Relaxed structures from a DFT study of an adlayer of atomic Ti on Si/Ti-terminated Ti5Si3(0001)

They can include metastable forms and reference structures, such as a clean host or a free molecule. Learned potentials proposed many of the starting structures, and made any amorphous part.

A slab (Si36Ti64, net moment 4.5 μB), relaxed in rev-vdW-DF2 with the first 48 atoms held:
100
Lattice="12.894 0 0 -6.447 11.1665 0 0 0 25" pbc="T T F"
Si 6.447 0.807 6
Si 2.525 1.458 6
Si 10.369 1.458 6
Ti 0 1.858 6
Ti 4.838 2.793 6
Ti 8.056 2.793 6
Si 0 4.529 6
Si 3.922 5.18 6
Si 8.972 5.18 6
Ti 6.447 5.58 6
Ti -1.609 6.515 6
Ti 1.609 6.515 6
Si 6.447 8.251 6
Si -2.525 8.902 6
Si 2.525 8.902 6
Ti 0 9.303 6
Ti -4.838 10.237 6
Ti 4.838 10.237 6
Ti 4.298 0 7.276
Ti 8.596 0 7.276
Ti -2.149 3.722 7.276
Ti 2.149 3.722 7.276
Ti -4.298 7.444 7.276
Ti 4.298 7.444 7.276
Ti 1.609 0.929 8.552
Ti 11.285 0.929 8.552
Ti 6.447 1.864 8.552
Si 3.922 2.264 8.552
Si 8.972 2.264 8.552
Si 0 2.915 8.552
Ti 4.838 4.651 8.552
Ti 8.056 4.651 8.552
Ti 0 5.586 8.552
Si -2.525 5.987 8.552
Si 2.525 5.987 8.552
Si 6.447 6.637 8.552
Ti -1.609 8.373 8.552
Ti 1.609 8.373 8.552
Ti 6.447 9.308 8.552
Si -3.922 9.709 8.552
Si 3.922 9.709 8.552
Si 0 10.36 8.552
Ti 4.298 0 9.829
Ti 8.596 0 9.829
Ti -2.149 3.722 9.829
Ti 2.149 3.722 9.829
Ti -4.298 7.444 9.829
Ti 4.298 7.444 9.829
Si 6.44 0.797 11.039
Si 3.928 5.183 11.045
Si 8.968 5.177 11.035
Si 2.541 1.48 11.122
Si 10.333 1.491 11.129
Ti -0.007 1.872 11.1
Ti 4.847 2.8 11.097
Ti 8.022 2.806 11.063
Si -0.006 4.513 11.058
Ti 6.449 5.577 11.122
Ti -1.602 6.529 11.109
Ti 1.618 6.513 11.138
Si 6.456 8.231 11.119
Si -2.549 8.909 11.134
Si 2.546 8.903 11.107
Ti -4.857 10.256 11.064
Ti 4.856 10.256 11.067
Ti -0.002 9.274 11.167
Ti 2.16 3.801 12.429
Ti 4.28 7.399 12.449
Ti 2.077 11.13 12.42
Ti -2.095 11.161 12.434
Ti -2.176 3.846 12.462
Ti -4.234 7.354 12.473
Ti 0.034 5.735 13.348
Ti 6.436 1.861 13.448
Ti 11.329 0.945 13.541
Si 8.952 2.236 13.517
Ti 8.088 4.638 13.456
Ti 4.807 4.665 13.46
Ti 1.556 0.962 13.575
Si 3.915 2.267 13.634
Ti -1.663 8.38 13.601
Ti 1.655 8.411 13.561
Ti 6.444 9.273 13.614
Si -3.935 9.718 13.601
Si 3.931 9.726 13.623
Si -0.019 3.016 13.72
Si 6.459 6.6 13.706
Si 2.538 6 14.04
Si -0.009 10.381 13.997
Si -2.503 5.943 14.219
Ti 4.053 0.067 14.972
Ti 8.845 0.126 14.958
Ti 2.136 3.495 15.04
Ti 4.478 7.634 14.984
Ti 8.429 7.652 15.009
Ti 10.618 3.267 15.094
Ti -0.262 4.811 15.649
Ti -5.164 10.55 15.764
Ti 5.138 10.62 15.772
Ti -0.009 2.032 16.048

A slab (Si36Ti66, net moment 3.6 μB), relaxed in rev-vdW-DF2 with the first 48 atoms held:
102
Lattice="12.894 0 0 -6.447 11.1665 0 0 0 25" pbc="T T F"
Si 6.447 0.807 6
Si 2.525 1.458 6
Si 10.369 1.458 6
Ti 0 1.858 6
Ti 4.838 2.793 6
Ti 8.056 2.793 6
Si 0 4.529 6
Si 3.922 5.18 6
Si 8.972 5.18 6
Ti 6.447 5.58 6
Ti -1.609 6.515 6
Ti 1.609 6.515 6
Si 6.447 8.251 6
Si -2.525 8.902 6
Si 2.525 8.902 6
Ti 0 9.303 6
Ti -4.838 10.237 6
Ti 4.838 10.237 6
Ti 4.298 0 7.276
Ti 8.596 0 7.276
Ti -2.149 3.722 7.276
Ti 2.149 3.722 7.276
Ti -4.298 7.444 7.276
Ti 4.298 7.444 7.276
Ti 1.609 0.929 8.552
Ti 11.285 0.929 8.552
Ti 6.447 1.864 8.552
Si 3.922 2.264 8.552
Si 8.972 2.264 8.552
Si 0 2.915 8.552
Ti 4.838 4.651 8.552
Ti 8.056 4.651 8.552
Ti 0 5.586 8.552
Si -2.525 5.987 8.552
Si 2.525 5.987 8.552
Si 6.447 6.637 8.552
Ti -1.609 8.373 8.552
Ti 1.609 8.373 8.552
Ti 6.447 9.308 8.552
Si -3.922 9.709 8.552
Si 3.922 9.709 8.552
Si 0 10.36 8.552
Ti 4.298 0 9.829
Ti 8.596 0 9.829
Ti -2.149 3.722 9.829
Ti 2.149 3.722 9.829
Ti -4.298 7.444 9.829
Ti 4.298 7.444 9.829
Si 6.447 0.802 11.063
Si 2.537 1.465 11.115
Si 10.35 1.473 11.108
Ti -0.001 1.853 11.085
Ti 4.838 2.795 11.094
Ti 8.039 2.801 11.102
Si -0.004 4.523 11.082
Si 3.916 5.187 11.084
Si 8.961 5.177 11.084
Ti -1.619 6.512 11.141
Ti 1.604 6.525 11.131
Si 6.451 8.246 11.102
Si -2.534 8.902 11.101
Si 2.546 8.91 11.085
Ti 0.006 9.29 11.134
Ti -4.837 10.243 11.079
Ti 4.86 10.256 11.075
Ti 6.442 5.594 11.165
Ti 4.344 0 12.399
Ti 2.154 3.75 12.395
Ti 10.731 3.744 12.428
Ti 4.314 7.436 12.42
Ti 8.585 7.411 12.429
Ti 2.129 11.161 12.416
Ti 6.376 1.904 13.527
Ti 8.018 4.641 13.523
Ti -0.004 5.591 13.496
Ti -1.589 8.355 13.509
Ti 1.65 8.398 13.515
Ti 1.557 0.906 13.587
Ti 11.283 0.959 13.602
Ti 4.83 4.594 13.556
Ti 6.468 9.306 13.593
Si -3.874 9.711 13.615
Si 3.935 9.732 13.613
Si 3.809 2.206 13.724
Si 8.945 2.262 13.672
Si 0.011 2.957 13.652
Si 2.529 6.001 13.778
Si 0.034 10.369 13.828
Si -2.536 5.953 13.86
Si 6.433 6.672 13.925
Ti 8.763 0.043 14.961
Ti 10.774 3.535 14.958
Ti 2.134 3.723 15.039
Ti -4.225 7.599 15.019
Ti 4.229 7.611 15.032
Ti -2.142 11.156 15.036
Ti 5.1 2.972 15.721
Ti 0.118 1.633 15.885
Ti -4.978 10.3 15.919
Ti 5.125 10.296 15.885
Ti 2.736 1.557 16.204
Ti 6.454 8.006 16.175

A slab (Si36Ti66, net moment 4.4 μB), relaxed in rev-vdW-DF2 with the first 48 atoms held:
102
Lattice="12.894 0 0 -6.447 11.1665 0 0 0 25" pbc="T T F"
Si 6.447 0.807 6
Si 2.525 1.458 6
Si 10.369 1.458 6
Ti 0 1.858 6
Ti 4.838 2.793 6
Ti 8.056 2.793 6
Si 0 4.529 6
Si 3.922 5.18 6
Si 8.972 5.18 6
Ti 6.447 5.58 6
Ti -1.609 6.515 6
Ti 1.609 6.515 6
Si 6.447 8.251 6
Si -2.525 8.902 6
Si 2.525 8.902 6
Ti 0 9.303 6
Ti -4.838 10.237 6
Ti 4.838 10.237 6
Ti 4.298 0 7.276
Ti 8.596 0 7.276
Ti -2.149 3.722 7.276
Ti 2.149 3.722 7.276
Ti -4.298 7.444 7.276
Ti 4.298 7.444 7.276
Ti 1.609 0.929 8.552
Ti 11.285 0.929 8.552
Ti 6.447 1.864 8.552
Si 3.922 2.264 8.552
Si 8.972 2.264 8.552
Si 0 2.915 8.552
Ti 4.838 4.651 8.552
Ti 8.056 4.651 8.552
Ti 0 5.586 8.552
Si -2.525 5.987 8.552
Si 2.525 5.987 8.552
Si 6.447 6.637 8.552
Ti -1.609 8.373 8.552
Ti 1.609 8.373 8.552
Ti 6.447 9.308 8.552
Si -3.922 9.709 8.552
Si 3.922 9.709 8.552
Si 0 10.36 8.552
Ti 4.298 0 9.829
Ti 8.596 0 9.829
Ti -2.149 3.722 9.829
Ti 2.149 3.722 9.829
Ti -4.298 7.444 9.829
Ti 4.298 7.444 9.829
Ti 0.005 1.824 11.047
Si 3.912 5.173 11.038
Si 8.97 5.177 11.046
Si 6.449 0.808 11.086
Si 2.531 1.458 11.108
Si 10.375 1.477 11.076
Ti 4.833 2.791 11.127
Ti 8.063 2.794 11.138
Si -0.001 4.491 11.071
Ti 6.442 5.542 11.102
Ti -1.597 6.505 11.099
Ti 1.586 6.525 11.116
Si 6.452 8.203 11.149
Si -2.518 8.894 11.113
Si 2.542 8.918 11.129
Ti 0.01 9.315 11.072
Ti -4.815 10.21 11.128
Ti 4.864 10.243 11.063
Ti 4.295 0.004 12.407
Ti 8.62 0.061 12.406
Ti 2.184 3.761 12.44
Ti 4.217 7.365 12.441
Ti 10.703 3.781 12.462
Ti -4.229 7.366 12.462
Ti 6.45 1.927 13.474
Si 0.007 2.83 13.525
Ti 4.766 4.658 13.476
Ti 8.106 4.707 13.483
Ti -0.025 5.458 13.491
Ti -1.416 8.373 13.515
Ti 1.619 0.836 13.604
Ti 11.25 0.923 13.579
Si 6.39 6.622 13.612
Ti 1.579 8.419 13.63
Ti 6.499 9.318 13.606
Si 3.933 9.698 13.564
Si 0.038 10.483 13.668
Si 3.909 2.243 13.771
Si 8.968 2.3 13.824
Si -3.801 9.625 13.78
Si 2.466 5.986 14.056
Si -2.511 6.049 14.188
Ti 1.932 3.537 14.996
Ti -1.89 3.586 15.023
Ti 4.405 7.649 14.987
Ti 2.28 11.085 14.963
Ti 8.233 7.518 15.087
Ti -2.13 11.113 15.072
Ti -0.11 6.713 15.457
Ti 0.044 1.502 15.756
Ti 5.163 10.365 15.759
Ti 0.002 9.2 15.873
Ti -2.496 8.572 16.033
Ti -4.822 10.19 16.008

A slab (Si36Ti66, net moment 3.9 μB), relaxed in rev-vdW-DF2 with the first 48 atoms held:
102
Lattice="12.894 0 0 -6.447 11.1665 0 0 0 25" pbc="T T F"
Si 6.447 0.807 6
Si 2.525 1.458 6
Si 10.369 1.458 6
Ti 0 1.858 6
Ti 4.838 2.793 6
Ti 8.056 2.793 6
Si 0 4.529 6
Si 3.922 5.18 6
Si 8.972 5.18 6
Ti 6.447 5.58 6
Ti -1.609 6.515 6
Ti 1.609 6.515 6
Si 6.447 8.251 6
Si -2.525 8.902 6
Si 2.525 8.902 6
Ti 0 9.303 6
Ti -4.838 10.237 6
Ti 4.838 10.237 6
Ti 4.298 0 7.276
Ti 8.596 0 7.276
Ti -2.149 3.722 7.276
Ti 2.149 3.722 7.276
Ti -4.298 7.444 7.276
Ti 4.298 7.444 7.276
Ti 1.609 0.929 8.552
Ti 11.285 0.929 8.552
Ti 6.447 1.864 8.552
Si 3.922 2.264 8.552
Si 8.972 2.264 8.552
Si 0 2.915 8.552
Ti 4.838 4.651 8.552
Ti 8.056 4.651 8.552
Ti 0 5.586 8.552
Si -2.525 5.987 8.552
Si 2.525 5.987 8.552
Si 6.447 6.637 8.552
Ti -1.609 8.373 8.552
Ti 1.609 8.373 8.552
Ti 6.447 9.308 8.552
Si -3.922 9.709 8.552
Si 3.922 9.709 8.552
Si 0 10.36 8.552
Ti 4.298 0 9.829
Ti 8.596 0 9.829
Ti -2.149 3.722 9.829
Ti 2.149 3.722 9.829
Ti -4.298 7.444 9.829
Ti 4.298 7.444 9.829
Ti 0.005 1.808 11.047
Si 0.002 4.479 11.05
Si 6.463 0.82 11.066
Si 2.534 1.457 11.083
Si 10.369 1.465 11.078
Ti 4.84 2.796 11.132
Ti 8.068 2.808 11.149
Si 3.911 5.173 11.052
Si 8.974 5.2 11.076
Ti 6.442 5.551 11.135
Ti -1.593 6.504 11.099
Ti 1.585 6.519 11.114
Si -2.534 8.9 11.105
Si 2.523 8.916 11.131
Ti 0.003 9.325 11.067
Ti -4.821 10.209 11.104
Ti 4.849 10.226 11.073
Si 6.456 8.194 11.16
Ti 4.337 0.049 12.385
Ti 8.606 0.05 12.432
Ti 2.189 3.739 12.436
Ti 10.712 3.753 12.443
Ti 4.213 7.386 12.416
Ti -4.233 7.375 12.559
Ti 6.463 1.918 13.467
Si 0.007 2.824 13.519
Ti 4.777 4.671 13.506
Ti 8.076 4.682 13.507
Ti 0.022 5.436 13.456
Ti -1.414 8.364 13.452
Ti 6.463 9.372 13.548
Ti 1.648 0.892 13.574
Ti 11.256 0.903 13.57
Si 6.386 6.659 13.641
Si -3.833 9.695 13.592
Si 3.911 9.686 13.62
Ti 1.536 8.391 13.652
Si 0.028 10.47 13.733
Si 3.934 2.253 13.809
Si 8.979 2.291 13.84
Si -2.464 5.993 13.971
Si 2.48 5.968 13.996
Ti 1.934 3.542 14.993
Ti -1.884 3.601 14.998
Ti 4.367 7.595 15.007
Ti -2.205 10.99 15.015
Ti 2.254 11.087 14.982
Ti -0.268 6.705 15.453
Ti -3.036 8.17 15.501
Ti -0.019 1.455 15.713
Ti 6.973 7.878 15.827
Ti -0.29 9.11 15.882
Ti 5.266 10.045 15.888
Ti -4.865 10.258 15.955

A slab (Si36Ti66, net moment 1.8 μB), relaxed in rev-vdW-DF2 with the first 48 atoms held:
102
Lattice="12.894 0 0 -6.447 11.1665 0 0 0 25" pbc="T T F"
Si 6.447 0.807 6
Si 2.525 1.458 6
Si 10.369 1.458 6
Ti 0 1.858 6
Ti 4.838 2.793 6
Ti 8.056 2.793 6
Si 0 4.529 6
Si 3.922 5.18 6
Si 8.972 5.18 6
Ti 6.447 5.58 6
Ti -1.609 6.515 6
Ti 1.609 6.515 6
Si 6.447 8.251 6
Si -2.525 8.902 6
Si 2.525 8.902 6
Ti 0 9.303 6
Ti -4.838 10.237 6
Ti 4.838 10.237 6
Ti 4.298 0 7.276
Ti 8.596 0 7.276
Ti -2.149 3.722 7.276
Ti 2.149 3.722 7.276
Ti -4.298 7.444 7.276
Ti 4.298 7.444 7.276
Ti 1.609 0.929 8.552
Ti 11.285 0.929 8.552
Ti 6.447 1.864 8.552
Si 3.922 2.264 8.552
Si 8.972 2.264 8.552
Si 0 2.915 8.552
Ti 4.838 4.651 8.552
Ti 8.056 4.651 8.552
Ti 0 5.586 8.552
Si -2.525 5.987 8.552
Si 2.525 5.987 8.552
Si 6.447 6.637 8.552
Ti -1.609 8.373 8.552
Ti 1.609 8.373 8.552
Ti 6.447 9.308 8.552
Si -3.922 9.709 8.552
Si 3.922 9.709 8.552
Si 0 10.36 8.552
Ti 4.298 0 9.829
Ti 8.596 0 9.829
Ti -2.149 3.722 9.829
Ti 2.149 3.722 9.829
Ti -4.298 7.444 9.829
Ti 4.298 7.444 9.829
Ti 0.005 1.809 11.046
Si 0.002 4.48 11.05
Si 6.463 0.821 11.065
Si 2.534 1.458 11.083
Si 10.369 1.464 11.078
Ti 4.84 2.797 11.131
Ti 8.068 2.808 11.15
Si 3.911 5.173 11.052
Si 8.975 5.2 11.076
Ti 6.443 5.552 11.139
Ti -1.594 6.504 11.098
Ti 1.585 6.519 11.113
Si -2.534 8.901 11.105
Si 2.524 8.916 11.131
Ti 0.003 9.325 11.068
Ti -4.823 10.21 11.1
Ti 4.85 10.226 11.074
Si 6.456 8.195 11.16
Ti 8.605 0.049 12.432
Ti 4.339 0.05 12.385
Ti 2.188 3.74 12.435
Ti 10.712 3.751 12.442
Ti 4.214 7.385 12.415
Ti -4.236 7.376 12.559
Ti 6.462 1.919 13.465
Si 0.006 2.825 13.518
Ti 4.775 4.671 13.505
Ti 8.078 4.681 13.508
Ti 0.021 5.436 13.455
Ti -1.415 8.364 13.453
Ti 1.646 0.894 13.573
Ti 11.255 0.904 13.57
Si 6.384 6.655 13.649
Ti 6.467 9.364 13.554
Si -3.833 9.701 13.581
Si 3.913 9.686 13.619
Ti 1.537 8.392 13.652
Si 0.028 10.47 13.739
Si 3.932 2.253 13.807
Si 8.978 2.29 13.84
Si -2.461 5.988 13.965
Si 2.478 5.969 13.992
Ti 1.932 3.545 14.992
Ti -1.884 3.597 14.999
Ti 4.362 7.594 15.006
Ti -2.21 10.989 15.014
Ti 2.257 11.087 14.982
Ti -0.264 6.709 15.456
Ti -3.063 8.16 15.481
Ti -0.015 1.453 15.71
Ti 6.952 7.878 15.843
Ti -0.302 9.101 15.883
Ti 5.26 10.051 15.889
Ti -4.871 10.254 15.951

A slab (Si36Ti68, net moment 4.5 μB), relaxed in rev-vdW-DF2 with the first 48 atoms held:
104
Lattice="12.894 0 0 -6.447 11.1665 0 0 0 25" pbc="T T F"
Si 6.447 0.807 6
Si 2.525 1.458 6
Si 10.369 1.458 6
Ti 0 1.858 6
Ti 4.838 2.793 6
Ti 8.056 2.793 6
Si 0 4.529 6
Si 3.922 5.18 6
Si 8.972 5.18 6
Ti 6.447 5.58 6
Ti -1.609 6.515 6
Ti 1.609 6.515 6
Si 6.447 8.251 6
Si -2.525 8.902 6
Si 2.525 8.902 6
Ti 0 9.303 6
Ti -4.838 10.237 6
Ti 4.838 10.237 6
Ti 4.298 0 7.276
Ti 8.596 0 7.276
Ti -2.149 3.722 7.276
Ti 2.149 3.722 7.276
Ti -4.298 7.444 7.276
Ti 4.298 7.444 7.276
Ti 1.609 0.929 8.552
Ti 11.285 0.929 8.552
Ti 6.447 1.864 8.552
Si 3.922 2.264 8.552
Si 8.972 2.264 8.552
Si 0 2.915 8.552
Ti 4.838 4.651 8.552
Ti 8.056 4.651 8.552
Ti 0 5.586 8.552
Si -2.525 5.987 8.552
Si 2.525 5.987 8.552
Si 6.447 6.637 8.552
Ti -1.609 8.373 8.552
Ti 1.609 8.373 8.552
Ti 6.447 9.308 8.552
Si -3.922 9.709 8.552
Si 3.922 9.709 8.552
Si 0 10.36 8.552
Ti 4.298 0 9.829
Ti 8.596 0 9.829
Ti -2.149 3.722 9.829
Ti 2.149 3.722 9.829
Ti -4.298 7.444 9.829
Ti 4.298 7.444 9.829
Si 6.444 0.797 11.07
Si 2.533 1.462 11.113
Si 10.365 1.464 11.084
Ti 0.002 1.867 11.121
Ti 4.846 2.798 11.12
Ti 8.048 2.797 11.121
Si 0 4.526 11.111
Si 3.912 5.183 11.07
Si 8.978 5.184 11.092
Ti 6.446 5.572 11.121
Ti -1.613 6.513 11.102
Ti 1.605 6.525 11.109
Si 6.45 8.245 11.083
Si -2.528 8.904 11.111
Si 2.548 8.915 11.111
Ti 0.007 9.294 11.109
Ti -4.829 10.235 11.122
Ti 4.863 10.252 11.066
Ti 4.301 0.001 12.419
Ti 8.593 0.027 12.409
Ti 2.151 3.723 12.419
Ti 10.741 3.697 12.416
Ti 4.321 7.429 12.409
Ti 8.572 7.452 12.416
Ti 6.442 1.865 13.482
Ti 4.836 4.646 13.481
Ti 8.024 4.632 13.487
Ti 1.577 0.911 13.619
Ti 11.306 0.952 13.597
Ti -0.006 5.626 13.613
Ti -1.579 8.349 13.612
Ti 1.641 8.392 13.618
Ti 6.477 9.313 13.595
Si 3.947 9.723 13.558
Si 3.922 2.264 13.73
Si -2.582 5.954 13.673
Si 2.567 5.984 13.72
Si 0.019 10.398 13.722
Si 8.953 2.252 13.773
Si 0.005 3.014 13.786
Si 6.427 6.626 13.774
Si -3.836 9.665 13.786
Ti 4.242 7.615 14.972
Ti 2.269 11.034 14.971
Ti 4.303 0.017 15.078
Ti 2.167 3.717 15.078
Ti 10.707 3.7 15.07
Ti 8.558 7.423 15.069
Ti 5.098 10.39 15.779
Ti 0.016 1.645 15.915
Ti -1.496 6.58 15.944
Ti 1.324 6.584 15.909
Ti -0.083 9.017 15.908
Ti -5.022 10.362 15.912
Ti -0.022 4.361 16.259
Ti -2.684 8.967 16.255

A slab (Si36Ti68, net moment 2.9 μB), relaxed in rev-vdW-DF2 with the first 48 atoms held:
104
Lattice="12.894 0 0 -6.447 11.1665 0 0 0 25" pbc="T T F"
Si 6.447 0.807 6
Si 2.525 1.458 6
Si 10.369 1.458 6
Ti 0 1.858 6
Ti 4.838 2.793 6
Ti 8.056 2.793 6
Si 0 4.529 6
Si 3.922 5.18 6
Si 8.972 5.18 6
Ti 6.447 5.58 6
Ti -1.609 6.515 6
Ti 1.609 6.515 6
Si 6.447 8.251 6
Si -2.525 8.902 6
Si 2.525 8.902 6
Ti 0 9.303 6
Ti -4.838 10.237 6
Ti 4.838 10.237 6
Ti 4.298 0 7.276
Ti 8.596 0 7.276
Ti -2.149 3.722 7.276
Ti 2.149 3.722 7.276
Ti -4.298 7.444 7.276
Ti 4.298 7.444 7.276
Ti 1.609 0.929 8.552
Ti 11.285 0.929 8.552
Ti 6.447 1.864 8.552
Si 3.922 2.264 8.552
Si 8.972 2.264 8.552
Si 0 2.915 8.552
Ti 4.838 4.651 8.552
Ti 8.056 4.651 8.552
Ti 0 5.586 8.552
Si -2.525 5.987 8.552
Si 2.525 5.987 8.552
Si 6.447 6.637 8.552
Ti -1.609 8.373 8.552
Ti 1.609 8.373 8.552
Ti 6.447 9.308 8.552
Si -3.922 9.709 8.552
Si 3.922 9.709 8.552
Si 0 10.36 8.552
Ti 4.298 0 9.829
Ti 8.596 0 9.829
Ti -2.149 3.722 9.829
Ti 2.149 3.722 9.829
Ti -4.298 7.444 9.829
Ti 4.298 7.444 9.829
Si 6.443 0.804 11.066
Si 2.535 1.462 11.12
Si 10.347 1.47 11.109
Ti -0.003 1.843 11.088
Ti 4.833 2.796 11.104
Ti 8.038 2.804 11.088
Si -0.001 4.517 11.082
Si 3.918 5.182 11.11
Si 8.972 5.184 11.066
Ti 6.443 5.582 11.104
Ti -1.6 6.517 11.127
Ti 1.602 6.519 11.145
Si 6.448 8.239 11.12
Si -2.529 8.904 11.099
Si 2.534 8.909 11.082
Ti 0.003 9.294 11.127
Ti -4.833 10.235 11.104
Ti 4.85 10.247 11.087
Ti 4.338 0.005 12.416
Ti -2.159 3.748 12.417
Ti 2.152 3.749 12.406
Ti 4.276 7.429 12.405
Ti 8.611 7.407 12.416
Ti 2.121 11.163 12.418
Ti 6.413 1.902 13.514
Ti 8.006 4.662 13.514
Ti 0.005 5.562 13.509
Ti -1.564 8.348 13.498
Ti 1.634 8.381 13.508
Ti 1.583 0.89 13.61
Ti 11.26 0.943 13.6
Si 8.963 2.27 13.646
Si -0.017 2.922 13.644
Ti 6.468 9.351 13.61
Si 3.908 9.72 13.644
Ti 4.833 4.654 13.664
Si -3.863 9.674 13.661
Si 3.83 2.218 13.764
Si -2.517 5.956 13.825
Si 6.441 6.74 13.764
Si 0.031 10.368 13.826
Si 2.535 5.98 13.879
Ti 8.742 0.082 14.962
Ti 10.748 3.555 14.962
Ti 2.054 3.692 15.041
Ti 4.277 7.541 15.04
Ti -4.27 7.461 15.055
Ti -2.15 11.133 15.055
Ti 5.239 2.8 15.821
Ti 6.643 5.228 15.82
Ti 0.082 1.587 15.89
Ti 5.114 10.301 15.89
Ti -4.941 10.296 15.955
Ti 2.708 1.601 16.23
Ti 6.413 8.019 16.23
Ti 4.107 5.074 16.363

A slab (Si36Ti68, net moment 5.5 μB), relaxed in rev-vdW-DF2 with the first 48 atoms held:
104
Lattice="12.894 0 0 -6.447 11.1665 0 0 0 25" pbc="T T F"
Si 6.447 0.807 6
Si 2.525 1.458 6
Si 10.369 1.458 6
Ti 0 1.858 6
Ti 4.838 2.793 6
Ti 8.056 2.793 6
Si 0 4.529 6
Si 3.922 5.18 6
Si 8.972 5.18 6
Ti 6.447 5.58 6
Ti -1.609 6.515 6
Ti 1.609 6.515 6
Si 6.447 8.251 6
Si -2.525 8.902 6
Si 2.525 8.902 6
Ti 0 9.303 6
Ti -4.838 10.237 6
Ti 4.838 10.237 6
Ti 4.298 0 7.276
Ti 8.596 0 7.276
Ti -2.149 3.722 7.276
Ti 2.149 3.722 7.276
Ti -4.298 7.444 7.276
Ti 4.298 7.444 7.276
Ti 1.609 0.929 8.552
Ti 11.285 0.929 8.552
Ti 6.447 1.864 8.552
Si 3.922 2.264 8.552
Si 8.972 2.264 8.552
Si 0 2.915 8.552
Ti 4.838 4.651 8.552
Ti 8.056 4.651 8.552
Ti 0 5.586 8.552
Si -2.525 5.987 8.552
Si 2.525 5.987 8.552
Si 6.447 6.637 8.552
Ti -1.609 8.373 8.552
Ti 1.609 8.373 8.552
Ti 6.447 9.308 8.552
Si -3.922 9.709 8.552
Si 3.922 9.709 8.552
Si 0 10.36 8.552
Ti 4.298 0 9.829
Ti 8.596 0 9.829
Ti -2.149 3.722 9.829
Ti 2.149 3.722 9.829
Ti -4.298 7.444 9.829
Ti 4.298 7.444 9.829
Si 6.444 0.805 11.079
Si 2.534 1.458 11.093
Si 10.361 1.46 11.069
Ti 0.001 1.833 11.066
Ti 4.842 2.801 11.133
Ti 8.046 2.801 11.124
Si 0.002 4.505 11.102
Si 3.915 5.184 11.065
Si 8.973 5.184 11.084
Ti -1.601 6.514 11.095
Ti 1.6 6.521 11.111
Si 6.444 8.251 11.106
Si -2.526 8.904 11.128
Si 2.542 8.912 11.115
Ti 0.004 9.304 11.112
Ti -4.825 10.231 11.115
Ti 4.852 10.246 11.071
Ti 6.444 5.588 11.163
Ti 4.298 0.02 12.428
Ti 8.598 0.041 12.417
Ti 2.179 3.717 12.411
Ti 10.718 3.696 12.401
Ti 4.317 7.41 12.418
Ti 8.562 7.434 12.409
Ti 6.449 1.886 13.489
Ti 4.796 4.674 13.5
Ti 8.049 4.668 13.507
Ti 1.618 0.911 13.598
Ti 11.283 0.925 13.576
Si 0.005 2.893 13.552
Ti -0.009 5.536 13.595
Ti -1.549 8.355 13.634
Ti 1.604 8.394 13.612
Ti 6.474 9.295 13.635
Si 3.929 9.711 13.564
Si -2.529 5.941 13.664
Si 2.52 5.963 13.741
Si 0.021 10.416 13.717
Si 3.922 2.288 13.792
Si 8.97 2.281 13.817
Si -3.817 9.667 13.798
Si 6.395 6.651 13.956
Ti -1.976 3.708 14.97
Ti 1.947 3.69 14.987
Ti -4.218 7.378 15.014
Ti 4.1 7.634 15.036
Ti 2.25 11.059 14.966
Ti 4.339 0.032 15.083
Ti -0.107 1.59 15.778
Ti 1.169 6.712 15.816
Ti -1.503 6.717 15.941
Ti 5.004 10.204 15.921
Ti -5.112 10.401 15.916
Ti -0.079 9.132 15.96
Ti 6.458 8.075 16.237
Ti -2.699 8.98 16.306
